Relaxed surfaces of Mo2Mg4O9 (P-3c1)

Miller indices refer to the conventional cell with roughly a = 5.1 Å, c = 13.8 Å. A slab's termination, or an adsorbate's site, needn't be the most stable one. Unless it was free, the lattice is the bulk crystal's, which may come from another functional.

A (10-12) slab (16 Mg, 8 Mo and 36 O atoms), relaxed in r2SCAN with the first 24 atoms held:
60
Lattice="5.1684 0 0 0 16.2413 0 0 0 23.0311" pbc="T T F"
Mg 2.584 1.292 10.106
Mg 0 9.413 10.106
Mo 2.584 7.086 10.357
Mo 0 15.206 10.357
O 3.391 5.243 10.814
O 4.362 13.363 10.814
O 4.215 2.457 11.025
O 4.245 7.778 10.984
O 3.538 10.578 11.025
O 3.507 15.898 10.984
Mg 0 5.923 11.377
Mg 2.584 14.044 11.377
Mg 2.584 3.636 11.654
Mg 0 11.757 11.654
O 1.661 1.782 12.047
O 1.631 7.102 12.006
O 0.923 9.902 12.047
O 0.953 15.223 12.006
O 0.807 4.316 12.217
O 1.777 12.437 12.217
Mo 0 2.474 12.675
Mo 2.584 10.594 12.675
Mg 2.584 0.146 12.925
Mg 0 8.267 12.925
O 1.789 5.159 7.35
O 0.795 13.28 7.35
Mg 0.108 5.762 8.079
Mg 2.477 13.883 8.079
O 4.334 4.054 8.38
O 3.418 12.175 8.38
O 3.717 6.7 8.617
O 4.036 14.821 8.617
Mo 2.716 4.958 8.843
Mo 5.037 13.078 8.843
Mg 0.159 2.733 9.425
Mg 2.425 10.853 9.425
O 2.049 3.15 9.541
O 0.535 11.27 9.541
O 0.748 0.477 9.571
O 1.836 8.598 9.571
O 1.065 5.822 9.782
O 1.519 13.943 9.782
O 3.649 3.737 13.249
O 4.104 11.858 13.249
O 4.421 0.961 13.46
O 4.633 6.409 13.491
O 3.332 9.082 13.46
O 3.12 14.53 13.491
Mg 2.744 6.827 13.607
Mg 5.009 14.947 13.607
Mo 0.132 4.601 14.188
Mo 2.452 12.722 14.188
O 1.133 2.859 14.414
O 1.451 10.98 14.414
O 1.75 5.505 14.651
O 0.834 13.626 14.651
Mg 2.692 3.797 14.952
Mg 5.061 11.918 14.952
O 4.374 4.4 15.682
O 3.379 12.521 15.682

A (10-12) slab (16 Mg, 8 Mo and 36 O atoms), relaxed in r2SCAN with the first 38 atoms held:
60
Lattice="5.1684 0 0 0 16.2413 0 0 0 23.0311" pbc="T T F"
O 1.789 5.159 6.1
O 0.795 13.28 6.1
Mg 0.108 5.762 6.829
Mg 2.477 13.883 6.829
O 4.334 4.054 7.13
O 3.418 12.175 7.13
O 3.717 6.7 7.367
O 4.036 14.821 7.367
Mo 2.716 4.958 7.593
Mo 5.037 13.078 7.593
Mg 0.159 2.733 8.175
Mg 2.425 10.853 8.175
O 0.748 0.477 8.321
O 2.049 3.15 8.291
O 1.836 8.598 8.321
O 0.535 11.27 8.291
O 1.065 5.822 8.532
O 1.519 13.943 8.532
Mg 2.584 1.292 8.856
Mg 0 9.413 8.856
Mo 2.584 7.086 9.107
Mo 0 15.206 9.107
O 3.391 5.243 9.564
O 4.362 13.363 9.564
O 4.245 7.778 9.734
O 3.507 15.898 9.734
O 4.215 2.457 9.775
O 3.538 10.578 9.775
Mg 0 5.923 10.127
Mg 2.584 14.044 10.127
Mg 2.584 3.636 10.404
Mg 0 11.757 10.404
O 1.661 1.782 10.797
O 1.631 7.102 10.756
O 0.923 9.902 10.797
O 0.953 15.223 10.756
O 0.807 4.316 10.967
O 1.777 12.437 10.967
Mg 2.633 0.181 11.488
Mg 5.119 8.302 11.488
Mo 0.012 2.446 11.58
Mo 2.572 10.567 11.58
O 3.664 3.694 12.017
O 4.089 11.815 12.017
O 4.629 6.426 12.209
O 3.123 14.547 12.209
O 4.432 0.907 12.288
O 3.321 9.027 12.288
Mg 2.742 6.919 12.378
Mg 5.011 15.039 12.378
Mo 0.151 4.672 12.902
Mo 2.433 12.793 12.902
O 1.157 2.866 13.181
O 1.428 10.987 13.181
O 1.776 5.549 13.393
O 0.808 13.669 13.393
Mg 2.706 3.841 13.713
Mg 5.047 11.962 13.713
O 4.412 4.435 14.402
O 3.341 12.555 14.402

A (10-12) slab with OH added as an adsorbate (1 H, 16 Mg, 8 Mo and 37 O atoms, net moment 1 μB), relaxed in r2SCAN with the first 38 atoms held:
62
Lattice="5.1684 0 0 0 16.2413 0 0 0 23.0311" pbc="T T F"
O 1.789 5.159 6.1
O 0.795 13.28 6.1
Mg 0.108 5.762 6.829
Mg 2.477 13.883 6.829
O 4.334 4.054 7.13
O 3.418 12.175 7.13
O 3.717 6.7 7.367
O 4.036 14.821 7.367
Mo 2.716 4.958 7.593
Mo 5.037 13.078 7.593
Mg 0.159 2.733 8.175
Mg 2.425 10.853 8.175
O 0.748 0.477 8.321
O 2.049 3.15 8.291
O 1.836 8.598 8.321
O 0.535 11.27 8.291
O 1.065 5.822 8.532
O 1.519 13.943 8.532
Mg 2.584 1.292 8.856
Mg 0 9.413 8.856
Mo 2.584 7.086 9.107
Mo 0 15.206 9.107
O 3.391 5.243 9.564
O 4.362 13.363 9.564
O 4.245 7.778 9.734
O 3.507 15.898 9.734
O 4.215 2.457 9.775
O 3.538 10.578 9.775
Mg 0 5.923 10.127
Mg 2.584 14.044 10.127
Mg 2.584 3.636 10.404
Mg 0 11.757 10.404
O 1.661 1.782 10.797
O 1.631 7.102 10.756
O 0.923 9.902 10.797
O 0.953 15.223 10.756
O 0.807 4.316 10.967
O 1.777 12.437 10.967
Mo 0.015 2.466 11.542
Mg 0.004 8.231 11.476
Mo 2.635 10.382 11.504
Mg 2.562 0.226 11.632
O 3.664 3.765 12.011
O 4.002 11.707 12.098
O 3.35 14.447 12.134
O 4.66 6.411 12.208
O 3.307 8.873 12.22
O 4.341 1.026 12.258
Mg 2.758 6.778 12.343
Mg 0.064 15.375 12.556
Mo 0.145 4.642 12.935
Mo 2.488 13.014 12.888
O 1.143 2.879 13.208
O 1.687 11.118 13.15
O 1.591 0.064 13.34
O 1.774 5.515 13.424
O 0.88 13.634 13.41
H 1.394 0.938 13.688
Mg 2.716 3.806 13.721
Mg 5.115 11.899 13.655
O 3.456 12.779 14.35
O 4.394 4.44 14.434

A (10-12) slab (16 Mg, 8 Mo and 36 O atoms), relaxed in r2SCAN with the first 38 atoms held:
60
Lattice="5.1684 0 0 0 16.2413 0 0 0 23.0311" pbc="T T F"
O 1.789 5.159 6.1
O 0.795 13.28 6.1
Mg 0.108 5.762 6.829
Mg 2.477 13.883 6.829
O 4.334 4.054 7.13
O 3.418 12.175 7.13
O 3.717 6.7 7.367
O 4.036 14.821 7.367
Mo 2.716 4.958 7.593
Mo 5.037 13.078 7.593
Mg 0.159 2.733 8.175
Mg 2.425 10.853 8.175
O 0.748 0.477 8.321
O 2.049 3.15 8.291
O 1.836 8.598 8.321
O 0.535 11.27 8.291
O 1.065 5.822 8.532
O 1.519 13.943 8.532
Mg 2.584 1.292 8.856
Mg 0 9.413 8.856
Mo 2.584 7.086 9.107
Mo 0 15.206 9.107
O 3.391 5.243 9.564
O 4.362 13.363 9.564
O 4.245 7.778 9.734
O 3.507 15.898 9.734
O 4.215 2.457 9.775
O 3.538 10.578 9.775
Mg 0 5.923 10.127
Mg 2.584 14.044 10.127
Mg 2.584 3.636 10.404
Mg 0 11.757 10.404
O 1.661 1.782 10.797
O 1.631 7.102 10.756
O 0.923 9.902 10.797
O 0.953 15.223 10.756
O 0.807 4.316 10.967
O 1.777 12.437 10.967
Mg 2.664 0.231 11.464
Mg 5.146 8.255 11.475
Mo 2.605 10.476 11.478
Mo 0.017 2.475 11.57
O 3.658 3.719 12.026
O 3.197 14.655 12.135
O 4.643 6.416 12.21
O 3.284 8.93 12.171
O 3.98 11.736 12.196
O 4.433 0.945 12.307
Mg 2.747 6.85 12.351
Mg 5.053 15.192 12.394
Mo 0.147 4.66 12.923
Mo 2.534 13.047 13.024
O 1.154 2.877 13.19
O 1.744 11.226 13.197
O 1.773 5.538 13.411
O 0.862 13.852 13.435
Mg 2.707 3.833 13.728
Mg 0.002 12.1 13.685
O 4.403 4.441 14.425
O 3.547 13.006 14.455

A (10-12) slab (16 Mg, 8 Mo and 36 O atoms), relaxed in HSE06+D4 with the first 38 atoms held:
60
Lattice="5.1684 0 0 0 16.2413 0 0 0 23.0311" pbc="T T F"
O 1.789 5.159 6.1
O 0.795 13.28 6.1
Mg 0.108 5.762 6.829
Mg 2.477 13.883 6.829
O 4.334 4.054 7.13
O 3.418 12.175 7.13
O 3.717 6.7 7.367
O 4.036 14.821 7.367
Mo 2.716 4.958 7.593
Mo 5.037 13.078 7.593
Mg 0.159 2.733 8.175
Mg 2.425 10.853 8.175
O 0.748 0.477 8.321
O 2.049 3.15 8.291
O 1.836 8.598 8.321
O 0.535 11.27 8.291
O 1.065 5.822 8.532
O 1.519 13.943 8.532
Mg 2.584 1.292 8.856
Mg 0 9.413 8.856
Mo 2.584 7.086 9.107
Mo 0 15.206 9.107
O 3.391 5.243 9.564
O 4.362 13.363 9.564
O 4.245 7.778 9.734
O 3.507 15.898 9.734
O 4.215 2.457 9.775
O 3.538 10.578 9.775
Mg 0 5.923 10.127
Mg 2.584 14.044 10.127
Mg 2.584 3.636 10.404
Mg 0 11.757 10.404
O 1.661 1.782 10.797
O 1.631 7.102 10.756
O 0.923 9.902 10.797
O 0.953 15.223 10.756
O 0.807 4.316 10.967
O 1.777 12.437 10.967
Mg 2.634 0.179 11.474
Mg 5.118 8.3 11.474
Mo 0.013 2.45 11.563
Mo 2.571 10.57 11.563
O 3.683 3.707 11.987
O 4.07 11.827 11.987
O 4.627 6.421 12.196
O 3.125 14.541 12.196
O 4.43 0.943 12.267
O 3.323 9.064 12.267
Mg 2.743 6.886 12.353
Mg 5.01 15.006 12.353
Mo 0.152 4.659 12.874
Mo 2.432 12.78 12.874
O 1.16 2.882 13.141
O 1.424 11.003 13.141
O 1.765 5.535 13.364
O 0.819 13.656 13.364
Mg 2.709 3.842 13.669
Mg 5.044 11.963 13.669
O 4.414 4.421 14.357
O 3.339 12.541 14.357

A (10-12) slab with OH added as an adsorbate (1 H, 16 Mg, 8 Mo and 37 O atoms, net moment 1 μB), relaxed in HSE06+D4 with the first 38 atoms held:
62
Lattice="5.1684 0 0 0 16.2413 0 0 0 23.0311" pbc="T T F"
O 1.789 5.159 6.1
O 0.795 13.28 6.1
Mg 0.108 5.762 6.829
Mg 2.477 13.883 6.829
O 4.334 4.054 7.13
O 3.418 12.175 7.13
O 3.717 6.7 7.367
O 4.036 14.821 7.367
Mo 2.716 4.958 7.593
Mo 5.037 13.078 7.593
Mg 0.159 2.733 8.175
Mg 2.425 10.853 8.175
O 0.748 0.477 8.321
O 2.049 3.15 8.291
O 1.836 8.598 8.321
O 0.535 11.27 8.291
O 1.065 5.822 8.532
O 1.519 13.943 8.532
Mg 2.584 1.292 8.856
Mg 0 9.413 8.856
Mo 2.584 7.086 9.107
Mo 0 15.206 9.107
O 3.391 5.243 9.564
O 4.362 13.363 9.564
O 4.245 7.778 9.734
O 3.507 15.898 9.734
O 4.215 2.457 9.775
O 3.538 10.578 9.775
Mg 0 5.923 10.127
Mg 2.584 14.044 10.127
Mg 2.584 3.636 10.404
Mg 0 11.757 10.404
O 1.661 1.782 10.797
O 1.631 7.102 10.756
O 0.923 9.902 10.797
O 0.953 15.223 10.756
O 0.807 4.316 10.967
O 1.777 12.437 10.967
Mg 0.002 8.261 11.443
Mo 5.16 2.387 11.477
Mo 2.627 10.409 11.483
Mg 2.543 0.222 11.609
O 3.729 3.71 12.049
O 3.995 11.725 12.074
O 3.335 14.426 12.132
O 4.348 0.96 12.174
O 4.64 6.496 12.159
O 3.3 8.929 12.204
Mg 2.757 6.862 12.33
Mg 0.069 15.36 12.533
Mo 2.485 13.007 12.873
Mo 0.132 4.804 12.953
O 1.678 11.138 13.128
O 1.019 2.998 13.185
O 1.576 0.087 13.317
O 1.781 5.61 13.405
O 0.895 13.633 13.389
Mg 5.112 11.903 13.617
H 1.359 0.951 13.673
Mg 2.677 3.862 13.653
O 3.45 12.772 14.314
O 4.322 4.669 14.387
